Cubic Nb2Cd3Bi4 from first principles

This crystal was built from Nb2Cd3As4 (P-43m; itself a randomly generated crystal) by replacing As by Bi.

Method
We optimised the atoms and lattice with plane-wave r2SCAN in VASP, keeping the symmetry. For comparison we relaxed it with PBEsol (VASP) and the machine-learned potential MACE-MPA-0.

Computing times, on virtual CPUs of a shared AMD EPYC server
Method | k-points | One run
r2SCAN (VASP) | 5×5×5 | not given
r2SCAN (GPAW) | 5×5×5 | 5.9 min on 8 CPUs
PBEsol (VASP) | 5×5×5 | not given
MS2 (VASP) | 5×5×5 | not given
MACE-MPA-0 | n/a | under 1 s on 1 CPU
One run is the wall time to compute the 9-atom cell from scratch, at fixed geometry with those k-points, plus any analysis of its bands, orbitals and charges, which differs between methods.

A machine-learned potential finds that this structure, once disturbed, distorts and gains at least 216 meV per atom. The density of states is a broadened average over interpolated bands, and can be 20% or more from the value at the Fermi level itself.

Structure
The crystal is cubic, P-43m (No. 215), with a = 6.565 Å. Its sites are Bi 4e (0.259, 0.259, 0.259); Nb 1a (0, 0, 0), 1b (1/2, 1/2, 1/2); Cd 3d (0, 0, 1/2).

Properties
Formation energy (eV/atom): r2SCAN gives 0.444, PBEsol gives 0.520, MACE-MPA-0 gives 0.369
Volume per atom (Å³): r2SCAN gives 31.44, PBEsol gives 30.60, MACE-MPA-0 gives 31.78
Bulk modulus (GPa): MACE-MPA-0 gives 47
Density of states at E_F (states/eV per atom): r2SCAN gives 0.79, PBEsol gives 0.81

It has no band gap in r2SCAN, and the states at the Fermi level are mainly Nb d.

Stability
At 0 K, MACE-MPA-0 finds it unstable, with imaginary vibration at the zone centre (down to 30i cm⁻¹). In r2SCAN it is unstable against its elements.